Relaxed crystal structures

Sr3WCr2MnCu2 (P-3m1), relaxed in r2SCAN:
{"group": "P-3m1", "cell": {"a": 4.29, "c": 29.34}, "sites": [["Sr", "2c", 0, 0, 0.1667], ["Sr", "2d", "1/3", "2/3", 0.2987], ["Sr", "2d", "1/3", "2/3", 0.4348], ["W", "2d", "1/3", "2/3", 0.0759], ["Cr", "2c", 0, 0, 0.0452], ["Cr", "2d", "1/3", "2/3", 0.9872], ["Mn", "2d", "1/3", "2/3", 0.903], ["Cu", "2c", 0, 0, 0.3666], ["Cu", "2d", "1/3", "2/3", 0.633]]}

Sr3WCr2MnCu2 (P-3m1), relaxed in r2SCAN:
{"group": "P-3m1", "cell": {"a": 4.28, "c": 58.901}, "sites": [["Cr", "2d", "2/3", "1/3", 0.0073], ["Cr", "2c", 0, 0, 0.0216], ["Cr", "2d", "1/3", "2/3", 0.0355], ["Cr", "2d", "2/3", "1/3", 0.0514], ["W", "2c", 0, 0, 0.0647], ["Mn", "2d", "1/3", "2/3", 0.0811], ["W", "2d", "2/3", "1/3", 0.0963], ["Mn", "2c", 0, 0, 0.1067], ["Sr", "2d", "1/3", "2/3", 0.1414], ["Sr", "2c", 0, 0, 0.2049], ["Sr", "2d", "2/3", "1/3", 0.2677], ["Cu", "2c", 0, 0, 0.3017], ["Cu", "2d", "1/3", "2/3", 0.3019], ["Sr", "2d", "2/3", "1/3", 0.3357], ["Sr", "2d", "1/3", "2/3", 0.3997], ["Cu", "2c", 0, 0, 0.4338], ["Cu", "2d", "2/3", "1/3", 0.4338], ["Sr", "2d", "1/3", "2/3", 0.4677]]}

Sr3WCr2MnCu2 (P-3m1), relaxed in r2SCAN:
{"group": "P-3m1", "cell": {"a": 4.29, "c": 60.843}, "sites": [["W", "2d", "2/3", "1/3", 0.008], ["W", "2c", 0, 0, 0.0232], ["Cr", "2d", "1/3", "2/3", 0.038], ["Cr", "2d", "2/3", "1/3", 0.0522], ["Cr", "2c", 0, 0, 0.0662], ["Cr", "2d", "1/3", "2/3", 0.0801], ["Mn", "2d", "2/3", "1/3", 0.0925], ["Mn", "2c", 0, 0, 0.1099], ["Cu", "2d", "1/3", "2/3", 0.124], ["Cu", "2d", "2/3", "1/3", 0.1326], ["Sr", "2c", 0, 0, 0.1647], ["Sr", "2d", "1/3", "2/3", 0.225], ["Sr", "2d", "2/3", "1/3", 0.2833], ["Sr", "2c", 0, 0, 0.3419], ["Sr", "2d", "1/3", "2/3", 0.4029], ["Cu", "2c", 0, 0, 0.4357], ["Cu", "2d", "2/3", "1/3", 0.4358], ["Sr", "2d", "1/3", "2/3", 0.4686]]}

Sr3WCr2MnCu2 (Cmcm), relaxed in r2SCAN:
{"group": "Cmcm", "cell": {"a": 4.295, "b": 100.626, "c": 4.298}, "sites": [["W", "4c", 0, 0.008, 0.25], ["W", "4c", 0.5, 0.0079, 0.75], ["Cr", "4c", 0, 0.023, 0.75], ["Cr", "4c", 0.5, 0.023, 0.25], ["Cr", "4c", 0, 0.0382, 0.25], ["Cr", "4c", 0.5, 0.0379, 0.75], ["Mn", "4c", 0, 0.0527, 0.75], ["Mn", "4c", 0.5, 0.0525, 0.25], ["Sr", "4c", 0, 0.0801, 0.25], ["Sr", "4c", 0.5, 0.1117, 0.75], ["Sr", "4c", 0, 0.1414, 0.25], ["Cu", "4c", 0.5, 0.1526, 0.75], ["Cu", "4c", 0.5, 0.1645, 0.25], ["Sr", "4c", 0, 0.175, 0.75], ["Sr", "4c", 0.5, 0.2027, 0.25], ["Cu", "4c", 0, 0.2134, 0.75], ["Cu", "4c", 0, 0.2255, 0.25], ["Sr", "4c", 0.5, 0.2361, 0.75]]}

Sr3WCr2MnCu2 (P-3m1), relaxed in r2SCAN:
{"group": "P-3m1", "cell": {"a": 4.321, "c": 88.411}, "sites": [["W", "2d", "2/3", "1/3", 0.0052], ["W", "2c", 0, 0, 0.0161], ["W", "2d", "1/3", "2/3", 0.0265], ["Cr", "2d", "2/3", "1/3", 0.0365], ["Cr", "2c", 0, 0, 0.0465], ["Cr", "2d", "1/3", "2/3", 0.0559], ["Cr", "2d", "2/3", "1/3", 0.0653], ["Cr", "2c", 0, 0, 0.0753], ["Cr", "2d", "1/3", "2/3", 0.0845], ["Mn", "2d", "2/3", "1/3", 0.0942], ["Mn", "2c", 0, 0, 0.105], ["Mn", "2d", "1/3", "2/3", 0.1122], ["Sr", "2d", "2/3", "1/3", 0.1364], ["Sr", "2d", "1/3", "2/3", 0.1767], ["Sr", "2c", 0, 0, 0.2166], ["Sr", "2d", "2/3", "1/3", 0.2579], ["Cu", "2c", 0, 0, 0.2803], ["Cu", "2d", "1/3", "2/3", 0.2804], ["Sr", "2d", "2/3", "1/3", 0.3028], ["Sr", "2d", "1/3", "2/3", 0.3458], ["Cu", "2c", 0, 0, 0.3682], ["Cu", "2d", "2/3", "1/3", 0.3683], ["Sr", "2d", "1/3", "2/3", 0.3907], ["Sr", "2d", "2/3", "1/3", 0.4335], ["Cu", "2c", 0, 0, 0.456], ["Cu", "2d", "1/3", "2/3", 0.456], ["Sr", "2d", "2/3", "1/3", 0.4784]]}

Sr3WCr2MnCu2 (P3m1), relaxed in r2SCAN:
{"group": "P3m1", "cell": {"a": 4.263, "c": 14.416}, "sites": [["Cu", "1b", "1/3", "2/3", 0], ["Cu", "1c", "2/3", "1/3", 0.0001], ["Sr", "1a", 0, 0, 0.1507], ["Cr", "1b", "1/3", "2/3", 0.3189], ["W", "1c", "2/3", "1/3", 0.3212], ["Sr", "1a", 0, 0, 0.4928], ["Mn", "1b", "1/3", "2/3", 0.6738], ["Cr", "1c", "2/3", "1/3", 0.6761], ["Sr", "1a", 0, 0, 0.8523]]}

Sr3WCr2MnCu2 (P-3m1), no spin, relaxed in r2SCAN:
{"group": "P-3m1", "cell": {"a": 4.158, "c": 59.348}, "sites": [["Cr", "2d", "2/3", "1/3", 0.007], ["Cr", "2c", 0, 0, 0.0194], ["Cr", "2d", "1/3", "2/3", 0.0338], ["Cr", "2d", "2/3", "1/3", 0.0467], ["W", "2c", 0, 0, 0.0626], ["Mn", "2d", "1/3", "2/3", 0.0749], ["W", "2d", "2/3", "1/3", 0.093], ["Mn", "2c", 0, 0, 0.1017], ["Sr", "2d", "1/3", "2/3", 0.1368], ["Sr", "2c", 0, 0, 0.2015], ["Sr", "2d", "2/3", "1/3", 0.2638], ["Cu", "2c", 0, 0, 0.2986], ["Cu", "2d", "1/3", "2/3", 0.2988], ["Sr", "2d", "2/3", "1/3", 0.3334], ["Sr", "2d", "1/3", "2/3", 0.3981], ["Cu", "2c", 0, 0, 0.4329], ["Cu", "2d", "2/3", "1/3", 0.4329], ["Sr", "2d", "1/3", "2/3", 0.4676]]}
